Relaxed crystal structures

V2AuGe (P4/mmm), relaxed in r2SCAN:
{"group": "P4/mmm", "cell": {"a": 2.842, "c": 7.518}, "sites": [["V", "2g", 0, 0, 0.2693], ["Au", "1c", 0.5, 0.5, 0], ["Ge", "1d", 0.5, 0.5, 0.5]]}

V2AuGe (C2/c), relaxed in r2SCAN:
{"group": "C2/c", "cell": {"a": 9.9, "b": 10.631, "c": 5.2, "beta": 110.63}, "sites": [["V", "8f", 0.0659, 0.197, 0.0622], ["V", "8f", 0.2211, 0.0985, 0.6569], ["Au", "8f", 0.1544, 0.3571, 0.7554], ["Ge", "4e", 0, 0.4131, 0.25], ["Ge", "4e", 0, 0.9962, 0.25]]}

V5Au2Ge (I4/mcm), relaxed in r2SCAN:
{"group": "I4/mcm", "cell": {"a": 10.069, "c": 4.843}, "sites": [["V", "16k", 0.0739, 0.2191, 0], ["Ge", "4a", 0, 0, 0.25], ["V", "4b", 0, 0.5, 0.25], ["Au", "8h", 0.1661, 0.6661, 0]]}

V2AuGe (I4/mmm), relaxed in r2SCAN:
{"group": "I4/mmm", "cell": {"a": 3.868, "c": 8.054}, "sites": [["V", "4d", 0, 0.5, 0.25], ["Au", "2a", 0, 0, 0], ["Ge", "2b", 0, 0, 0.5]]}

V2AuGe (P4), relaxed in r2SCAN:
{"group": "P4", "cell": {"a": 6.314, "c": 27.462}, "sites": [["V", "4d", 0.3544, 0.1511, 0], ["Ge", "1a", 0, 0, 0.0363], ["Ge", "1b", 0.5, 0.5, 0.0394], ["V", "4d", 0.1619, 0.336, 0.0735], ["V", "1a", 0, 0, 0.1372], ["V", "1b", 0.5, 0.5, 0.1398], ["Ge", "4d", 0.362, 0.1381, 0.1378], ["V", "4d", 0.1622, 0.3388, 0.2018], ["Ge", "1a", 0, 0, 0.2397], ["Ge", "1b", 0.5, 0.5, 0.2402], ["V", "4d", 0.3378, 0.1616, 0.2782], ["V", "1a", 0, 0, 0.3415], ["V", "1b", 0.5, 0.5, 0.3418], ["Ge", "4d", 0.1383, 0.3619, 0.3419], ["V", "4d", 0.338, 0.161, 0.4055], ["Ge", "1a", 0, 0, 0.4434], ["Ge", "1b", 0.5, 0.5, 0.4427], ["V", "4d", 0.1597, 0.3402, 0.4824], ["V", "1a", 0, 0, 0.5396], ["V", "1b", 0.5, 0.5, 0.5374], ["Ge", "4d", 0.3628, 0.1449, 0.5499], ["V", "4d", 0.1335, 0.3163, 0.6167], ["Au", "1a", 0, 0, 0.6792], ["Au", "4d", 0.4012, 0.2018, 0.69], ["V", "1b", 0.5, 0.5, 0.7681], ["Au", "4d", 0.1076, 0.2959, 0.7685], ["V", "1a", 0, 0, 0.8454], ["Au", "4d", 0.3949, 0.2031, 0.8446], ["Au", "4d", 0.1074, 0.2999, 0.9225], ["Au", "1b", 0.5, 0.5, 0.9391]]}

V2AuGe (P1), relaxed in r2SCAN:
{"group": "P1", "cell": {"a": 4.828, "b": 7.212, "c": 33.475, "alpha": 95.72, "beta": 90.43, "gamma": 109.49}, "sites": [["V", "1a", 0, 0, 0], ["V", "1a", 0.0003, 0.4786, 0.2433], ["V", "1a", 0.0584, 0.6285, 0.9597], ["V", "1a", 0.0652, 0.109, 0.2035], ["V", "1a", 0.0914, 0.6737, 0.0397], ["V", "1a", 0.1146, 0.7354, 0.8663], ["V", "1a", 0.1301, 0.215, 0.4114], ["V", "1a", 0.184, 0.8435, 0.3662], ["V", "1a", 0.192, 0.8749, 0.1325], ["V", "1a", 0.244, 0.9546, 0.2751], ["V", "1a", 0.2754, 0.0393, 0.6215], ["V", "1a", 0.303, 0.1243, 0.8664], ["V", "1a", 0.3935, 0.2676, 0.1325], ["V", "1a", 0.4056, 0.2755, 0.4985], ["V", "1a", 0.4179, 0.3301, 0.9597], ["V", "1a", 0.4318, 0.3398, 0.275], ["V", "1a", 0.435, 0.3698, 0.0396], ["V", "1a", 0.4416, 0.8882, 0.7985], ["V", "1a", 0.5012, 0.0009, 1], ["V", "1a", 0.5265, 0.5738, 0.8356], ["V", "1a", 0.5475, 0.5474, 0.3654], ["V", "1a", 0.5652, 0.109, 0.2034], ["V", "1a", 0.6249, 0.763, 0.929], ["V", "1a", 0.626, 0.7392, 0.1637], ["V", "1a", 0.6301, 0.2186, 0.4116], ["V", "1a", 0.6556, 0.7822, 0.2433], ["V", "1a", 0.673, 0.8733, 0.6866], ["V", "1a", 0.6778, 0.8425, 0.071], ["V", "1a", 0.7555, 0.9852, 0.3358], ["V", "1a", 0.8306, 0.1622, 0.929], ["V", "1a", 0.8686, 0.2344, 0.071], ["V", "1a", 0.8697, 0.2516, 0.8357], ["V", "1a", 0.9157, 0.1516, 0.5673], ["V", "1a", 0.9283, 0.8916, 0.7984], ["V", "1a", 0.9593, 0.3736, 0.3356], ["V", "1a", 0.9793, 0.4365, 0.1637], ["Au", "1a", 0.0055, 0.5345, 0.789], ["Au", "1a", 0.0846, 0.6688, 0.645], ["Au", "1a", 0.1237, 0.7752, 0.7259], ["Au", "1a", 0.1282, 0.5579, 0.5627], ["Au", "1a", 0.2381, 0.9148, 0.4502], ["Au", "1a", 0.3113, 0.1436, 0.7014], ["Au", "1a", 0.3155, 0.9548, 0.5398], ["Au", "1a", 0.3592, 0.2369, 0.7887], ["Au", "1a", 0.486, 0.4721, 0.6619], ["Au", "1a", 0.5324, 0.3629, 0.58], ["Au", "1a", 0.5321, 0.591, 0.746], ["Au", "1a", 0.5431, 0.5641, 0.4472], ["Au", "1a", 0.6639, 0.8203, 0.6067], ["Au", "1a", 0.7017, 0.7034, 0.5266], ["Au", "1a", 0.8097, 0.0494, 0.4866], ["Au", "1a", 0.8139, 0.1492, 0.7486], ["Au", "1a", 0.8638, 0.2287, 0.651], ["Au", "1a", 0.9902, 0.4502, 0.4819], ["Ge", "1a", 0.0471, 0.5512, 0.4061], ["Ge", "1a", 0.1505, 0.7798, 0.2037], ["Ge", "1a", 0.218, 0.4458, 0.8971], ["Ge", "1a", 0.2293, 0.9649, 0.9328], ["Ge", "1a", 0.272, 0.0364, 0.0672], ["Ge", "1a", 0.2829, 0.5548, 0.1017], ["Ge", "1a", 0.3473, 0.6635, 0.3049], ["Ge", "1a", 0.3596, 0.1825, 0.3424], ["Ge", "1a", 0.48, 0.4387, 0.2037], ["Ge", "1a", 0.5848, 0.6708, 0], ["Ge", "1a", 0.7085, 0.9288, 0.8656], ["Ge", "1a", 0.7086, 0.8814, 0.4064], ["Ge", "1a", 0.7181, 0.4458, 0.8967], ["Ge", "1a", 0.7829, 0.5548, 0.1017], ["Ge", "1a", 0.7939, 0.0733, 0.1363], ["Ge", "1a", 0.8365, 0.1449, 0.2705], ["Ge", "1a", 0.8474, 0.6631, 0.3046], ["Ge", "1a", 0.9166, 0.3304, 1]]}

V2AuGe (Pmmn), relaxed in r2SCAN:
{"group": "Pmmn", "origin": 2, "cell": {"a": 5.659, "b": 4.464, "c": 4.818}, "sites": [["V", "4f", -0.0044, 0.25, 0.1579], ["Ge", "2a", 0.25, 0.25, 0.6831], ["Au", "2b", 0.75, 0.25, 0.66]]}

V2AuGe (I-4m2), relaxed in r2SCAN:
{"group": "I-4m2", "cell": {"a": 3.881, "c": 8.158}, "sites": [["Ge", "2a", 0, 0, 0], ["V", "2b", 0, 0, 0.5], ["V", "2c", 0, 0.5, 0.25], ["Au", "2d", 0, 0.5, 0.75]]}

V2AuGe (P-1), relaxed in r2SCAN:
{"group": "P-1", "cell": {"a": 4.843, "b": 7.238, "c": 29.132, "alpha": 87.69, "beta": 85.17, "gamma": 109.5}, "sites": [["Ge", "2i", 0.2502, 0.5001, -0.0003], ["V", "2i", 0.3259, 0.1852, 0.0351], ["V", "2i", 0.1275, 0.7931, 0.0351], ["Ge", "2i", 0.7236, 0.9877, 0.0397], ["V", "2i", 0.8802, 0.3257, 0.0713], ["V", "2i", 0.5256, 0.63, 0.0713], ["Ge", "2i", 0.337, 0.2933, 0.1167], ["Ge", "2i", 0.0088, 0.6343, 0.1167], ["V", "2i", 0.9234, 0.9635, 0.1169], ["V", "2i", 0.4222, 0.964, 0.1169], ["V", "2i", 0.8134, 0.3, 0.1629], ["V", "2i", 0.4711, 0.5988, 0.163], ["Ge", "2i", 0.6219, 0.94, 0.194], ["V", "2i", 0.2191, 0.1391, 0.1982], ["V", "2i", 0.0201, 0.7376, 0.1983], ["Ge", "2i", 0.0945, 0.4261, 0.235], ["Ge", "2i", 0.5946, 0.4269, 0.2355], ["V", "2i", 0.6659, 0.1108, 0.2709], ["V", "2i", 0.4739, 0.7202, 0.2703], ["Ge", "2i", 0.0685, 0.9161, 0.2704], ["V", "2i", 0.2167, 0.2438, 0.3061], ["V", "2i", 0.882, 0.5657, 0.3057], ["V", "2i", 0.7804, 0.8928, 0.3477], ["V", "2i", 0.2647, 0.8966, 0.3464], ["Au", "2i", 0.6858, 0.2381, 0.3609], ["Au", "2i", 0.3466, 0.54, 0.3597], ["Au", "2i", 0.1116, 0.1403, 0.4081], ["Au", "2i", 0.8624, 0.6044, 0.405], ["Au", "2i", 0.4431, 0.8881, 0.4306], ["Au", "2i", 0.6891, 0.2536, 0.468], ["Au", "2i", 0.3029, 0.493, 0.4593], ["Au", "2i", 0.8768, 0.8298, 0.4803]]}

V2AuGe (P1), relaxed in r2SCAN:
{"group": "P1", "cell": {"a": 4.819, "b": 7.185, "c": 35.149, "alpha": 86.61, "beta": 85.43, "gamma": 109.49}, "sites": [["Ge", "1a", 0.25, 0.5, 0], ["Ge", "1a", 0.7499, 0.4999, 0.0001], ["V", "1a", 0.3248, 0.1821, 0.0296], ["V", "1a", 0.1268, 0.7899, 0.0296], ["Ge", "1a", 0.7229, 0.9843, 0.0331], ["V", "1a", 0.8774, 0.3205, 0.0592], ["V", "1a", 0.5259, 0.6235, 0.0592], ["Ge", "1a", 0.3357, 0.2839, 0.0973], ["Ge", "1a", 0.0052, 0.6242, 0.0974], ["V", "1a", 0.9209, 0.9546, 0.0972], ["V", "1a", 0.4206, 0.9541, 0.0972], ["V", "1a", 0.8128, 0.284, 0.1354], ["V", "1a", 0.4656, 0.587, 0.1352], ["Ge", "1a", 0.618, 0.9223, 0.1612], ["V", "1a", 0.2123, 0.1181, 0.165], ["V", "1a", 0.0195, 0.7274, 0.1651], ["Ge", "1a", 0.0918, 0.4095, 0.1946], ["Ge", "1a", 0.592, 0.41, 0.1944], ["V", "1a", 0.6666, 0.0898, 0.2227], ["V", "1a", 0.4666, 0.6989, 0.2245], ["Ge", "1a", 0.064, 0.894, 0.2278], ["V", "1a", 0.2212, 0.2314, 0.2536], ["V", "1a", 0.866, 0.5334, 0.2537], ["V", "1a", 0.7656, 0.8632, 0.2929], ["V", "1a", 0.2613, 0.864, 0.2924], ["Ge", "1a", 0.6806, 0.1961, 0.2891], ["Ge", "1a", 0.3469, 0.535, 0.294], ["V", "1a", 0.1544, 0.1991, 0.3304], ["V", "1a", 0.7858, 0.4641, 0.3356], ["Ge", "1a", -0.029, 0.8424, 0.3578], ["V", "1a", 0.5528, 0.0157, 0.3519], ["V", "1a", 0.338, 0.6043, 0.365], ["V", "1a", 0.8724, 0.2105, 0.3983], ["V", "1a", 0.3648, 0.2099, 0.3979], ["Au", "1a", -0.0261, -0.0277, 0.4588], ["Au", "1a", 0.7824, 0.5636, 0.4118], ["Au", "1a", 0.4359, 0.8538, 0.4236], ["Au", "1a", 0.5997, 0.192, 0.4716], ["Au", "1a", 0.1994, 0.4501, 0.4488], ["Au", "1a", 0.1348, 0.2313, 0.5183], ["Au", "1a", 0.6834, 0.5707, 0.4954], ["Au", "1a", 0.2727, 0.7852, 0.5058], ["Au", "1a", 0.6417, 0.2716, 0.559], ["Au", "1a", 0.2482, 0.5215, 0.5693], ["Au", "1a", 0.7723, 0.8557, 0.5476], ["Au", "1a", 0.0552, 0.1236, 0.598], ["Au", "1a", 0.373, 0.8294, 0.6149], ["Au", "1a", 0.7653, 0.5926, 0.6114], ["Au", "1a", 0.5591, 0.1932, 0.6429], ["Au", "1a", 0.887, 0.8881, 0.6641], ["Au", "1a", 0.1582, 0.4231, 0.6589], ["Au", "1a", 0.3189, 0.7915, 0.7009], ["Au", "1a", 0.6684, 0.4913, 0.7001], ["V", "1a", 0.2257, 0.1373, 0.7118], ["V", "1a", 0.746, 0.1402, 0.7121], ["V", "1a", 0.7865, 0.7797, 0.7461], ["V", "1a", 0.1269, 0.4583, 0.7458], ["Ge", "1a", 0.9336, 0.1054, 0.7756], ["V", "1a", 0.3344, 0.9107, 0.7754], ["V", "1a", 0.5327, 0.3009, 0.7751], ["Ge", "1a", 0.9095, 0.592, 0.8046], ["Ge", "1a", 0.4091, 0.5917, 0.8047], ["V", "1a", 0.7846, 0.877, 0.8357], ["V", "1a", 0.9831, 0.278, 0.8357], ["Ge", "1a", 0.3814, 0.0761, 0.8389], ["V", "1a", 0.1852, 0.7131, 0.8646], ["V", "1a", 0.5358, 0.4145, 0.8647], ["V", "1a", 0.0789, 0.0455, 0.9031], ["V", "1a", 0.5794, 0.046, 0.9031], ["Ge", "1a", 0.6639, 0.7156, 0.9032], ["Ge", "1a", 0.9943, 0.3759, 0.9032], ["V", "1a", 0.1238, 0.6802, 0.9409], ["V", "1a", 0.4726, 0.3756, 0.9409], ["Ge", "1a", 0.2768, 0.0155, 0.9672], ["V", "1a", 0.6762, 0.8183, 0.9707], ["V", "1a", 0.8717, 0.2094, 0.9707]]}

V5Ge3 (P4/mmm), relaxed in r2SCAN:
{"group": "P4/mmm", "cell": {"a": 3.856, "c": 7.594}, "sites": [["V", "4i", 0, 0.5, 0.2491], ["Ge", "1a", 0, 0, 0], ["Ge", "1c", 0.5, 0.5, 0], ["Ge", "1b", 0, 0, 0.5], ["V", "1d", 0.5, 0.5, 0.5]]}

V2AuGe (Pmmn), relaxed in r2SCAN:
{"group": "Pmmn", "origin": 2, "cell": {"a": 3.161, "b": 4.018, "c": 57.545}, "sites": [["V", "2a", 0.25, 0.25, 0.0185], ["V", "2a", 0.25, 0.25, 0.1356], ["V", "2a", 0.25, 0.25, 0.2528], ["V", "2a", 0.25, 0.25, 0.665], ["V", "2a", 0.25, 0.25, 0.7842], ["V", "2a", 0.25, 0.25, 0.9013], ["V", "2b", 0.25, 0.75, 0.0611], ["V", "2b", 0.25, 0.75, 0.1783], ["V", "2b", 0.25, 0.75, 0.2954], ["V", "2b", 0.25, 0.75, 0.7098], ["V", "2b", 0.25, 0.75, 0.8268], ["V", "2b", 0.25, 0.75, 0.9439], ["Au", "2a", 0.25, 0.25, 0.3664], ["Au", "2a", 0.25, 0.25, 0.4145], ["Au", "2a", 0.25, 0.25, 0.4632], ["Au", "2a", 0.25, 0.25, 0.5123], ["Au", "2a", 0.25, 0.25, 0.5615], ["Au", "2a", 0.25, 0.25, 0.6117], ["Ge", "2a", 0.25, 0.25, 0.091], ["Ge", "2a", 0.25, 0.25, 0.2082], ["Ge", "2a", 0.25, 0.25, 0.3238], ["Ge", "2a", 0.25, 0.25, 0.7396], ["Ge", "2a", 0.25, 0.25, 0.8567], ["Ge", "2a", 0.25, 0.25, 0.9738]]}
